Relaxed structures: P63/mmc YCuO2(11-20) on F-43m InP(100)

1 cell of YCuO2(11-20) on 4 of InP(100), with [1-100] along [001]; the film is strained by +3.7% and −3.4% in the plane and −0.5% along its normal. The learned potential PET-MAD placed the film on the substrate, for up to three pairs of terminations. DFT then relaxed up to 6 Å on each side of the interface, with the rest of the substrate held and the rest of the film rigid, and the same atoms of each slab alone.

The interface (22 Cu, 32 In, 44 O, 32 P and 22 Y atoms), relaxed in r2SCAN+rVV10:
152
Lattice="4.162 4.162 0 -8.3241 8.3241 0 0 0 56" pbc="T T F"
In -0.001 0.005 7.606
In -4.163 4.167 7.606
P 0.001 2.387 7.813
P 0.001 5.946 7.811
P -4.161 6.549 7.813
P -4.161 10.108 7.811
In -2.08 6.242 9.366
In 2.078 6.243 9.367
In -6.242 10.404 9.366
In -2.084 10.405 9.367
P -2.088 4.161 10.854
P 2.088 4.16 10.854
P -6.25 8.323 10.854
P -2.074 8.322 10.854
In 0 0 12.318
In -4.162 4.162 12.318
In 0 4.162 12.318
In -4.162 8.324 12.318
P 0 2.081 13.789
P -4.162 6.243 13.789
P 0 6.243 13.789
P -4.162 10.405 13.789
In -2.081 2.081 15.261
In 2.081 2.081 15.261
In -6.243 6.243 15.261
In -2.081 6.243 15.261
P -2.081 4.162 16.732
P 2.081 4.162 16.732
P -6.243 8.324 16.732
P -2.081 8.324 16.732
In 0 0 18.204
In -4.162 4.162 18.204
In 0 4.162 18.204
In -4.162 8.324 18.204
P 0 2.081 19.675
P -4.162 6.243 19.675
P 0 6.243 19.675
P -4.162 10.405 19.675
In -2.081 2.081 21.147
In 2.081 2.081 21.147
In -6.243 6.243 21.147
In -2.081 6.243 21.147
P -2.081 4.162 22.618
P 2.081 4.162 22.618
P -6.243 8.324 22.618
P -2.081 8.324 22.618
In 0 0 24.09
In -4.162 4.162 24.09
In 0 4.162 24.09
In -4.162 8.324 24.09
P -0.022 6.226 25.511
P -4.176 6.269 25.541
P 0.032 2.075 25.588
P -4.183 10.402 25.592
In -2.086 6.165 26.992
In -6.242 6.322 27.036
In 2.04 6.268 26.97
In -6.232 10.337 27.139
P -1.754 8.321 28.359
P -2.416 4.128 28.517
P 2.226 4.22 28.512
P -6.418 8.274 28.779
In -0.081 3.928 29.301
In -3.991 8.379 29.367
O -0.119 2.592 31.047
Y 3.711 4.506 30.991
Y -0.592 8.647 31.057
O -2.873 8.248 31.315
O -5.248 10.854 31.404
O -2.747 4.99 31.535
Cu -1.48 3.723 31.608
Cu -3.973 9.648 31.663
Y 1.396 2.639 32.75
O 2.117 4.804 32.658
O -5.006 6.03 32.692
Cu 0.797 6.071 32.739
Y -2.799 6.67 32.835
O -0.598 7.273 32.779
Cu -6.265 7.357 32.788
O -7.466 8.747 32.801
O -0.075 2.678 34.537
Cu -1.411 3.937 34.516
Y 3.483 4.664 34.516
Y -0.721 8.806 34.541
Cu -4.173 9.528 34.508
O -5.482 10.828 34.549
O -2.715 5.236 34.618
O -2.89 8.203 34.576
Y 1.379 2.572 36.287
O 2 4.758 36.288
O -4.955 6.128 36.287
Cu 0.693 6.051 36.286
Y -2.782 6.737 36.286
O -0.611 7.349 36.287
Cu -6.26 7.422 36.286
O -7.569 8.712 36.287
O -0.081 2.677 38.038
Cu -1.388 3.97 38.036
Y 3.46 4.653 38.037
O -2.692 5.268 38.037
O -2.873 8.209 38.037
Y -0.701 8.818 38.036
Cu -4.179 9.503 38.036
O -5.489 10.793 38.037
Y 1.379 2.572 39.787
O 2 4.758 39.788
O -4.955 6.128 39.787
Cu 0.693 6.051 39.786
Y -2.782 6.737 39.786
O -0.611 7.349 39.786
Cu -6.26 7.422 39.786
O -7.569 8.712 39.787
O -0.081 2.677 41.537
Cu -1.388 3.97 41.536
Y 3.46 4.653 41.537
O -2.692 5.268 41.536
O -2.873 8.209 41.537
Y -0.701 8.818 41.536
Cu -4.179 9.503 41.536
O -5.489 10.793 41.537
Y 1.379 2.572 43.287
O 2 4.758 43.287
O -4.955 6.128 43.287
Cu 0.693 6.051 43.286
Y -2.782 6.737 43.286
O -0.611 7.349 43.286
Cu -6.26 7.422 43.286
O -7.569 8.712 43.287
O -0.081 2.663 45.028
Y 3.459 4.655 45.004
O -2.695 5.279 45.028
O -2.873 8.198 45.027
Y -0.703 8.818 45.001
O -5.489 10.808 45.029
Cu -1.397 3.962 45.053
Cu -4.167 9.517 45.052
O 2.011 4.77 46.803
O -4.98 6.102 46.8
Cu 0.751 6.11 46.751
Cu -6.319 7.363 46.753
O -0.589 7.372 46.798
O -7.582 8.701 46.801
Y 1.379 2.573 46.858
Y -2.784 6.736 46.857
Cu -1.495 3.866 48.255
Cu -4.066 9.618 48.257
O -0.22 2.59 48.386
Y 3.46 4.654 48.402
O -2.768 5.144 48.393
O -2.799 8.332 48.387
Y -0.702 8.816 48.399
O -5.353 10.882 48.394

The strained slab of P63/mmc YCuO2(11-20) alone (22 Cu, 44 O and 22 Y atoms), relaxed in r2SCAN+rVV10:
88
Lattice="4.162 4.162 0 -8.3241 8.3241 0 0 0 30.24" pbc="T T F"
O -0.227 2.588 6.526
Y 3.455 4.656 6.511
O -2.774 5.141 6.525
O -2.801 8.338 6.523
Y -0.706 8.819 6.513
O -5.353 10.886 6.521
Cu -1.518 3.848 6.62
Cu -4.057 9.632 6.615
Y 1.375 2.574 8.05
O 2.004 4.77 8.107
O -4.984 6.106 8.11
Cu 0.754 6.118 8.141
Y -2.789 6.74 8.051
Cu -6.335 7.352 8.141
O -0.592 7.37 8.109
O -7.582 8.703 8.107
Cu -1.406 3.956 9.848
O -0.086 2.666 9.878
Y 3.453 4.657 9.9
O -2.696 5.276 9.877
O -2.876 8.201 9.878
Y -0.705 8.818 9.903
Cu -4.166 9.521 9.851
O -5.489 10.809 9.877
Y 1.375 2.572 11.62
O 1.996 4.758 11.62
O -4.958 6.128 11.62
Cu 0.69 6.052 11.619
Y -2.786 6.737 11.619
O -0.614 7.349 11.619
Cu -6.263 7.422 11.619
O -7.573 8.713 11.62
O -0.085 2.677 13.37
Cu -1.391 3.971 13.369
Y 3.457 4.653 13.37
O -2.696 5.268 13.369
O -2.877 8.209 13.37
Y -0.705 8.818 13.369
Cu -4.182 9.504 13.368
O -5.492 10.793 13.37
Y 1.375 2.572 15.12
O 1.996 4.758 15.12
O -4.958 6.128 15.12
Cu 0.69 6.052 15.119
Y -2.786 6.737 15.119
O -0.614 7.349 15.119
Cu -6.263 7.422 15.119
O -7.573 8.713 15.12
O -0.085 2.677 16.87
Cu -1.391 3.971 16.869
Y 3.457 4.653 16.869
O -2.696 5.268 16.869
O -2.877 8.209 16.869
Y -0.705 8.818 16.869
Cu -4.182 9.504 16.869
O -5.492 10.793 16.87
Y 1.375 2.572 18.619
O 1.996 4.758 18.62
O -4.958 6.128 18.619
Cu 0.69 6.052 18.619
Y -2.786 6.737 18.619
O -0.614 7.349 18.619
Cu -6.263 7.422 18.618
O -7.573 8.713 18.62
Y 3.455 4.655 20.337
Y -0.706 8.819 20.334
O -0.085 2.664 20.361
Cu -1.4 3.962 20.386
O -2.699 5.279 20.361
O -2.876 8.198 20.36
Cu -4.17 9.517 20.384
O -5.492 10.809 20.362
O 2.007 4.77 22.136
O -4.983 6.102 22.133
Cu 0.747 6.11 22.084
Cu -6.323 7.363 22.086
O -0.592 7.372 22.13
O -7.585 8.702 22.134
Y 1.376 2.573 22.191
Y -2.788 6.736 22.19
Cu -1.498 3.866 23.588
Cu -4.069 9.618 23.59
O -0.224 2.59 23.719
Y 3.456 4.654 23.735
O -2.772 5.144 23.726
O -2.803 8.332 23.72
Y -0.705 8.816 23.732
O -5.356 10.882 23.727

The interface (22 Cu, 32 In, 44 O, 32 P and 22 Y atoms), relaxed in r2SCAN+rVV10:
152
Lattice="4.162 4.162 0 -8.3241 8.3241 0 0 0 56" pbc="T T F"
P 0.004 6.188 7.049
P -4.158 10.35 7.049
In -1.606 6.25 8.871
In 1.603 6.253 8.881
In -5.768 10.412 8.871
In -2.56 10.415 8.881
P -2.086 4.17 10.282
P 2.081 4.167 10.279
P -6.248 8.332 10.282
P -2.081 8.329 10.279
In -0.003 0.025 11.778
In -0.002 4.137 11.774
In -4.165 4.187 11.778
In -4.164 8.3 11.774
P 0 2.081 13.242
P -4.162 6.243 13.242
P 0 6.243 13.242
P -4.162 10.405 13.242
In -2.081 2.081 14.714
In 2.081 2.081 14.714
In -6.243 6.243 14.714
In -2.081 6.243 14.714
P -2.081 4.162 16.185
P 2.081 4.162 16.185
P -6.243 8.324 16.185
P -2.081 8.324 16.185
In 0 0 17.657
In -4.162 4.162 17.657
In 0 4.162 17.657
In -4.162 8.324 17.657
P 0 2.081 19.128
P -4.162 6.243 19.128
P 0 6.243 19.128
P -4.162 10.405 19.128
In -2.081 2.081 20.6
In 2.081 2.081 20.6
In -6.243 6.243 20.6
In -2.081 6.243 20.6
P -2.081 4.162 22.071
P 2.081 4.162 22.071
P -6.243 8.324 22.071
P -2.081 8.324 22.071
In 0 0 23.543
In -4.162 4.162 23.543
In 0 4.162 23.543
In -4.162 8.324 23.543
P 0 2.081 25.014
P -4.162 6.243 25.014
P 0 6.243 25.014
P -4.162 10.405 25.014
In -2.101 2.165 26.503
In -6.222 6.289 26.481
In -6.258 10.282 26.453
In -2.063 6.241 26.555
P 2.002 4.127 27.793
P -6.1 8.317 28.025
P -2.192 8.381 27.965
P -2.095 4.154 28.139
In -4.212 11.951 29.053
In -4.343 4.863 29.269
In 0.139 3.558 29.354
In -4.05 9.205 29.725
P -0.516 1.4 30.651
P -3.581 6.735 30.746
O 0.042 4.217 31.538
Y -2.174 3.574 31.647
O -0.094 7.289 31.605
Cu 1.187 2.69 31.739
Y -6.307 7.651 31.655
Cu -1.543 8.382 31.69
O -2.823 9.693 31.688
O -5.765 9.781 31.667
Cu -0.734 0.92 33.032
Cu -3.639 6.346 33.057
Y -0.123 5.729 33.237
O -2.266 5.048 33.305
O -7.83 7.833 33.295
Y -4.324 9.833 33.336
O -2.121 2.189 33.362
O -4.962 7.65 33.429
Cu 1.224 2.955 35.055
Y -2.241 3.646 35.085
O -0.053 4.269 35.06
O -0.258 7.172 35.052
Y -6.442 7.801 35.098
Cu -1.555 8.472 35.084
O -2.861 9.766 35.12
O -5.806 9.981 35.093
Cu -0.865 0.874 36.833
O -2.169 2.171 36.834
O -2.35 5.112 36.834
Y -0.178 5.721 36.833
Cu -3.655 6.407 36.833
O -4.965 7.697 36.834
O -7.882 7.904 36.834
Y -4.341 9.881 36.834
Cu 1.216 2.955 38.583
Y -2.259 3.64 38.583
O -0.088 4.252 38.584
O -0.269 7.193 38.584
Y -6.422 7.8 38.584
Cu -1.575 8.488 38.583
O -2.884 9.778 38.584
O -5.801 9.985 38.584
Cu -0.865 0.874 40.333
O -2.169 2.171 40.334
O -2.35 5.112 40.334
Y -0.178 5.721 40.333
Cu -3.655 6.407 40.333
O -4.965 7.697 40.334
O -7.882 7.904 40.334
Y -4.341 9.881 40.334
Cu 1.216 2.955 42.083
Y -2.259 3.64 42.083
O -0.088 4.252 42.084
O -0.269 7.193 42.084
Y -6.422 7.8 42.084
Cu -1.575 8.488 42.083
O -2.884 9.778 42.084
O -5.801 9.985 42.084
Cu -0.865 0.874 43.833
O -2.169 2.171 43.833
O -2.35 5.112 43.834
Y -0.178 5.721 43.833
Cu -3.655 6.407 43.833
O -4.965 7.697 43.834
O -7.882 7.904 43.834
Y -4.341 9.881 43.834
Y -2.26 3.641 45.548
Cu 1.208 2.947 45.6
O -0.091 4.263 45.575
O -0.268 7.182 45.574
Y -6.423 7.801 45.551
Cu -1.562 8.501 45.599
O -2.884 9.793 45.576
O -5.801 9.972 45.575
Cu -0.807 0.932 47.298
O -2.147 2.195 47.344
O -2.375 5.086 47.347
Cu -3.715 6.348 47.3
O -4.977 7.686 47.348
Y -0.18 5.72 47.404
O -7.871 7.916 47.35
Y -4.341 9.881 47.405
Cu 1.109 2.85 48.802
Cu -1.461 8.602 48.804
Y -2.259 3.638 48.946
O -0.164 4.128 48.94
O -0.195 7.316 48.934
Y -6.422 7.8 48.949
O -5.94 9.898 48.934
O -2.748 9.866 48.941
